Relaxed structures from a DFT study of an adlayer of Cp on Co/Si-terminated CoSi(100)

They can include metastable forms and reference structures, such as a clean host or a free molecule. Learned potentials proposed many of the starting structures, and made any amorphous part.

A slab (C30Co48H30Si48), relaxed in rev-vdW-DF2 with the first 48 atoms held:
156
Lattice="12.4992 0 0 -3.1248 9.3744 0 0 0 25" pbc="T T F"
Co 0 2.219 6
Co 6.25 2.219 6
Co 3.125 5.344 6
Co 9.374 5.344 6
Co 0 8.469 6
Co 6.25 8.469 6
Si 0.983 0 6.055
Si 7.232 0 6.055
Si 4.107 3.125 6.055
Si 10.357 3.125 6.055
Si 0.983 6.25 6.055
Si 7.232 6.25 6.055
Si 4.687 0.58 6.874
Si 10.937 0.58 6.874
Co 2.468 1.562 6.929
Co 8.718 1.562 6.929
Si 1.562 3.704 6.874
Si 7.812 3.704 6.874
Co -0.657 4.687 6.929
Co 5.593 4.687 6.929
Si -1.562 6.829 6.874
Si 4.687 6.829 6.874
Co 2.468 7.812 6.929
Co 8.718 7.812 6.929
Co 4.687 2.468 8.21
Co 10.937 2.468 8.21
Co 1.562 5.593 8.21
Co 7.812 5.593 8.21
Co -1.562 8.718 8.21
Co 4.687 8.718 8.21
Si 0.58 1.562 8.264
Si 6.829 1.562 8.264
Si 3.704 4.687 8.264
Si 9.954 4.687 8.264
Si 0.58 7.812 8.264
Si 6.829 7.812 8.264
Co 5.344 0 9.139
Co 11.594 0 9.139
Si 3.125 0.983 9.084
Si 9.374 0.983 9.084
Co 2.219 3.125 9.139
Co 8.469 3.125 9.139
Si 0 4.107 9.084
Si 6.25 4.107 9.084
Co -0.906 6.25 9.139
Co 5.344 6.25 9.139
Si 3.125 7.232 9.084
Si 9.374 7.232 9.084
Co 0.03 2.232 10.418
Co 6.26 2.226 10.417
Co 3.14 5.343 10.427
Co 9.379 5.348 10.413
Co 0.016 8.461 10.416
Co 6.263 8.473 10.416
Si 0.997 0.003 10.468
Si 4.104 3.12 10.508
Si 10.37 3.133 10.47
Si 0.99 6.226 10.502
Si 7.22 6.243 10.493
Si 4.105 9.36 10.485
Si 4.707 0.54 11.312
Si 10.96 0.563 11.305
Co 2.502 1.524 11.336
Co 8.735 1.545 11.304
Si 1.587 3.681 11.347
Si 7.805 3.678 11.31
Co -0.639 4.664 11.347
Si -1.563 6.818 11.3
Si 4.697 6.787 11.345
Co 8.707 7.824 11.303
Co 5.586 4.659 11.374
Co 2.499 7.748 11.354
Co 4.726 2.439 12.595
Co 11.004 2.465 12.557
Co 1.585 5.589 12.624
Co 7.807 5.561 12.584
Co -1.543 8.74 12.568
Co 4.743 8.713 12.572
Si 0.589 1.526 12.732
Si 6.845 1.531 12.814
Si 9.967 4.641 12.754
Si 6.86 7.745 12.832
Si 0.549 7.782 12.752
Si 3.708 4.648 12.917
Si 9.493 0.887 13.41
Co 8.577 3.002 13.427
Si 9.4 7.178 13.414
Co 2.258 9.254 13.401
Co 2.246 2.991 13.475
Co -1.02 6.184 13.453
Si 3.296 0.892 13.648
Co 5.383 6.139 13.551
Co 8.456 9.246 13.608
Si 0.095 4.042 13.658
Si 6.278 3.957 13.652
Si 3.246 7.189 13.658
H -0.105 0.839 15.131
H 2.206 9.204 15.084
H -1.028 6.559 15.202
H 0.593 7.041 15.177
C 8.036 3.898 15.264
H 8.36 4.933 15.28
H 5.299 7.676 15.294
H 0.932 2.322 15.423
C 2.54 8.097 15.383
C 2.017 2.289 15.475
C 8.864 2.773 15.482
C 6.615 3.508 15.546
H 2.068 0.064 15.643
C 2.682 0.967 15.607
H 9.936 2.829 15.619
C -0.141 4.468 15.649
C -1.176 5.521 15.598
C 5.577 6.642 15.552
C 11.906 0.025 15.706
H 0.874 4.885 15.717
H 7.745 7.136 15.936
C 1.364 7.351 15.862
H -2.013 7.924 15.945
C 8.016 1.712 15.983
C 6.718 2.126 16.001
H 5.976 4.173 16.133
H 3.587 5.799 16.221
H 8.403 0.736 16.251
H 5.878 1.519 16.3
C 2.725 3.175 16.319
C 6.844 6.643 16.288
C 4.634 5.961 16.45
C 9.65 8.445 16.396
H 2.487 4.221 16.483
C 3.688 1.137 16.616
H 10.26 1.266 16.612
C 10.414 5.304 16.617
C 3.296 8.342 16.639
C 10.974 0.469 16.728
H 4.241 8.856 16.721
C -0.525 3.637 16.804
H 9.555 5.925 16.852
H 4.311 0.34 17.014
C 3.736 2.471 17
H 0.016 2.773 17.18
C 1.421 7.165 17.215
C 10.834 4.156 17.363
C 6.659 6.051 17.512
C 5.284 5.612 17.608
H 4.44 2.906 17.706
C 2.613 7.808 17.699
C 9.244 8.32 17.703
H 0.688 6.627 17.819
C 8.116 9.192 17.908
H 10.314 3.755 18.233
H 7.41 5.938 18.294
H 4.841 5.115 18.471
H 9.692 7.673 18.456
H 2.956 7.821 18.733
H 7.583 9.327 18.849

A slab (C30Co48H30Si48), relaxed in rev-vdW-DF2 with the first 48 atoms held:
156
Lattice="12.4992 0 0 -3.1248 9.3744 0 0 0 25" pbc="T T F"
Co 0 2.219 6
Co 6.25 2.219 6
Co 3.125 5.344 6
Co 9.374 5.344 6
Co 0 8.469 6
Co 6.25 8.469 6
Si 0.983 0 6.055
Si 7.232 0 6.055
Si 4.107 3.125 6.055
Si 10.357 3.125 6.055
Si 0.983 6.25 6.055
Si 7.232 6.25 6.055
Si 4.687 0.58 6.874
Si 10.937 0.58 6.874
Co 2.468 1.562 6.929
Co 8.718 1.562 6.929
Si 1.562 3.704 6.874
Si 7.812 3.704 6.874
Co -0.657 4.687 6.929
Co 5.593 4.687 6.929
Si -1.562 6.829 6.874
Si 4.687 6.829 6.874
Co 2.468 7.812 6.929
Co 8.718 7.812 6.929
Co 4.687 2.468 8.21
Co 10.937 2.468 8.21
Co 1.562 5.593 8.21
Co 7.812 5.593 8.21
Co -1.562 8.718 8.21
Co 4.687 8.718 8.21
Si 0.58 1.562 8.264
Si 6.829 1.562 8.264
Si 3.704 4.687 8.264
Si 9.954 4.687 8.264
Si 0.58 7.812 8.264
Si 6.829 7.812 8.264
Co 5.344 0 9.139
Co 11.594 0 9.139
Si 3.125 0.983 9.084
Si 9.374 0.983 9.084
Co 2.219 3.125 9.139
Co 8.469 3.125 9.139
Si 0 4.107 9.084
Si 6.25 4.107 9.084
Co -0.906 6.25 9.139
Co 5.344 6.25 9.139
Si 3.125 7.232 9.084
Si 9.374 7.232 9.084
Co 0.018 2.22 10.424
Co 6.268 2.22 10.424
Co 3.142 5.343 10.425
Co 9.392 5.343 10.425
Co 0.017 8.47 10.424
Co 6.266 8.47 10.424
Si 4.113 3.123 10.48
Si 10.363 3.123 10.48
Si 0.988 6.246 10.481
Si 7.238 6.246 10.481
Si -2.136 9.373 10.482
Si 4.114 9.373 10.482
Si 4.705 0.552 11.325
Si 10.955 0.552 11.325
Co 2.473 1.554 11.335
Co 8.723 1.554 11.335
Si 1.58 3.677 11.327
Si 7.829 3.677 11.327
Co -0.648 4.677 11.332
Co 5.601 4.677 11.332
Si -1.542 6.802 11.321
Si 4.707 6.802 11.321
Co 2.472 7.805 11.325
Co 8.722 7.805 11.325
Co 4.72 2.455 12.584
Co 10.97 2.455 12.584
Co 1.593 5.583 12.591
Co 7.843 5.583 12.591
Co -1.529 8.703 12.588
Co 4.72 8.703 12.588
Si 0.592 1.5 12.828
Si 6.842 1.5 12.828
Si 3.716 4.622 12.82
Si 9.965 4.622 12.82
Si 0.593 7.746 12.828
Si 6.842 7.746 12.828
Si 3.187 7.152 13.441
Si 9.437 7.152 13.441
Si 3.198 0.904 13.461
Si 9.448 0.904 13.461
Si 0.072 4.031 13.468
Si 6.322 4.031 13.468
Co 2.215 2.984 13.578
Co 8.464 2.984 13.578
Co -0.922 6.105 13.569
Co 5.328 6.105 13.569
Co 2.221 9.23 13.573
Co 8.471 9.23 13.573
H 5.293 1.386 15.33
H 11.543 1.386 15.329
H 2.257 4.536 15.325
H 8.505 4.536 15.325
H -0.774 7.623 15.302
H 5.476 7.623 15.302
C 5.483 0.333 15.579
C 11.733 0.334 15.579
C 2.389 3.478 15.585
C 8.638 3.478 15.585
C -0.931 6.574 15.589
C 5.318 6.574 15.589
H 4.641 3.442 15.678
H 10.89 3.444 15.678
H 1.473 0.415 15.78
H 7.722 0.415 15.78
H 3.088 6.623 15.987
H 9.338 6.625 15.987
C 3.701 3.131 16.129
C 9.95 3.133 16.129
C 0.528 0.076 16.193
C 6.777 0.075 16.193
H 1.173 6.078 16.235
H 7.424 6.079 16.234
C 4.076 6.295 16.308
C 10.325 6.295 16.308
C 0.11 5.992 16.431
C 6.36 5.992 16.43
H 0.307 9.141 16.381
H 6.556 9.143 16.38
H 0.36 3.061 16.506
H 6.609 3.06 16.506
C 1.386 9.103 16.503
C 7.636 9.104 16.503
C 1.439 2.957 16.57
C 7.689 2.957 16.57
C 3.538 2.449 17.322
C 9.788 2.45 17.322
C -2.784 8.763 17.381
C 3.467 8.762 17.381
C -0.471 5.409 17.539
C 5.78 5.409 17.539
C 4.358 5.578 17.456
C 10.606 5.579 17.456
C 2.135 2.353 17.597
C 8.386 2.353 17.597
C 2.057 8.543 17.565
C 8.306 8.544 17.565
H 4.337 2.073 17.959
H 10.588 2.075 17.959
H -1.999 8.455 18.072
H 4.251 8.454 18.071
H 3.629 5.225 18.183
H 9.877 5.226 18.183
H 0.057 4.893 18.34
H 6.309 4.893 18.34
H 1.604 8.01 18.401
H 7.852 8.012 18.401
H 1.694 1.862 18.464
H 7.944 1.861 18.463

A slab (C30Co48H30Si48), relaxed in rev-vdW-DF2 with the first 48 atoms held:
156
Lattice="12.4992 0 0 -3.1248 9.3744 0 0 0 25" pbc="T T F"
Co 0 2.219 6
Co 6.25 2.219 6
Co 3.125 5.344 6
Co 9.374 5.344 6
Co 0 8.469 6
Co 6.25 8.469 6
Si 0.983 0 6.055
Si 7.232 0 6.055
Si 4.107 3.125 6.055
Si 10.357 3.125 6.055
Si 0.983 6.25 6.055
Si 7.232 6.25 6.055
Si 4.687 0.58 6.874
Si 10.937 0.58 6.874
Co 2.468 1.562 6.929
Co 8.718 1.562 6.929
Si 1.562 3.704 6.874
Si 7.812 3.704 6.874
Co -0.657 4.687 6.929
Co 5.593 4.687 6.929
Si -1.562 6.829 6.874
Si 4.687 6.829 6.874
Co 2.468 7.812 6.929
Co 8.718 7.812 6.929
Co 4.687 2.468 8.21
Co 10.937 2.468 8.21
Co 1.562 5.593 8.21
Co 7.812 5.593 8.21
Co -1.562 8.718 8.21
Co 4.687 8.718 8.21
Si 0.58 1.562 8.264
Si 6.829 1.562 8.264
Si 3.704 4.687 8.264
Si 9.954 4.687 8.264
Si 0.58 7.812 8.264
Si 6.829 7.812 8.264
Co 5.344 0 9.139
Co 11.594 0 9.139
Si 3.125 0.983 9.084
Si 9.374 0.983 9.084
Co 2.219 3.125 9.139
Co 8.469 3.125 9.139
Si 0 4.107 9.084
Si 6.25 4.107 9.084
Co -0.906 6.25 9.139
Co 5.344 6.25 9.139
Si 3.125 7.232 9.084
Si 9.374 7.232 9.084
Co 0.032 2.229 10.419
Co 6.263 2.224 10.412
Co 3.142 5.344 10.426
Co 9.379 5.349 10.413
Co 0.013 8.464 10.42
Co 6.264 8.471 10.414
Si 0.995 0.002 10.474
Si 4.105 3.119 10.504
Si 10.369 3.133 10.466
Si 0.99 6.231 10.501
Si 7.221 6.241 10.495
Si 4.106 9.356 10.482
Si 4.708 0.532 11.319
Si 10.963 0.559 11.302
Co 2.5 1.517 11.349
Co 8.735 1.54 11.295
Si 1.592 3.684 11.335
Si 7.807 3.677 11.309
Co -0.647 4.666 11.344
Si -1.568 6.814 11.308
Si 4.699 6.789 11.345
Co 8.704 7.819 11.31
Co 5.586 4.66 11.372
Co 2.501 7.748 11.357
Co 10.995 2.464 12.547
Co 4.725 2.432 12.578
Co 1.583 5.59 12.614
Co 7.81 5.56 12.589
Co -1.55 8.731 12.572
Co 4.745 8.715 12.571
Si 0.583 1.518 12.751
Si 6.838 1.523 12.794
Si 9.958 4.64 12.771
Si 6.862 7.746 12.838
Si 0.545 7.788 12.756
Si 3.71 4.663 12.919
Si 9.492 0.89 13.398
Co 2.25 3.004 13.437
Co 8.56 2.996 13.421
Si 9.401 7.177 13.436
Co 2.26 9.239 13.42
Co -1.02 6.185 13.46
Si 0.071 4.032 13.603
Si 6.277 3.962 13.634
Co 5.391 6.143 13.555
Co 8.449 9.243 13.618
Si 3.314 0.895 13.673
Si 3.281 7.195 13.678
H 1.491 2.901 15.094
H 0.765 6.712 15.063
H 2.077 9.058 15.142
H -0.233 0.909 15.241
C 7.987 3.753 15.293
H -0.988 6.515 15.292
H 8.373 4.762 15.392
H 5.325 7.694 15.355
H 1.793 0.38 15.469
C 8.737 2.564 15.463
C 6.54 3.43 15.516
C 2.518 8.013 15.454
C 2.675 1.021 15.569
C 2.392 2.468 15.582
C -0.135 4.383 15.591
C -1.148 5.462 15.621
C 5.59 6.645 15.558
H 9.801 2.556 15.671
H 0.894 4.751 15.725
C 8.725 9.372 15.723
C 1.426 7.099 15.821
C 7.807 1.526 15.856
C 6.535 2.02 15.882
H 7.785 7.041 15.918
H -1.918 8.067 15.946
H 8.126 0.501 16.009
H 5.635 1.472 16.132
H 5.911 4.096 16.112
H 3.6 5.779 16.197
C 6.872 6.569 16.269
C 4.647 5.934 16.432
C 9.675 8.467 16.39
H 10.019 0.958 16.646
C -0.556 3.45 16.645
C 10.425 5.168 16.605
C 10.846 0.272 16.744
C 2.985 3.025 16.7
C 3.452 0.782 16.781
C 3.175 8.267 16.765
H -0.03 2.541 16.927
H 9.585 5.794 16.892
H 2.921 4.065 17.007
H 4.017 8.911 16.96
H 0.665 9.183 17.122
C 10.808 3.943 17.242
C 1.442 6.828 17.163
C 3.626 1.979 17.439
C 6.69 5.921 17.463
C 5.307 5.511 17.559
H 0.763 6.158 17.692
C 2.512 7.583 17.749
C 9.259 8.237 17.677
C 8.037 8.971 17.896
H 10.272 3.475 18.068
H 7.451 5.741 18.223
H 4.166 2.115 18.376
H 4.873 4.954 18.391
H 9.762 7.608 18.411
H 2.791 7.581 18.802
H 7.467 8.987 18.824
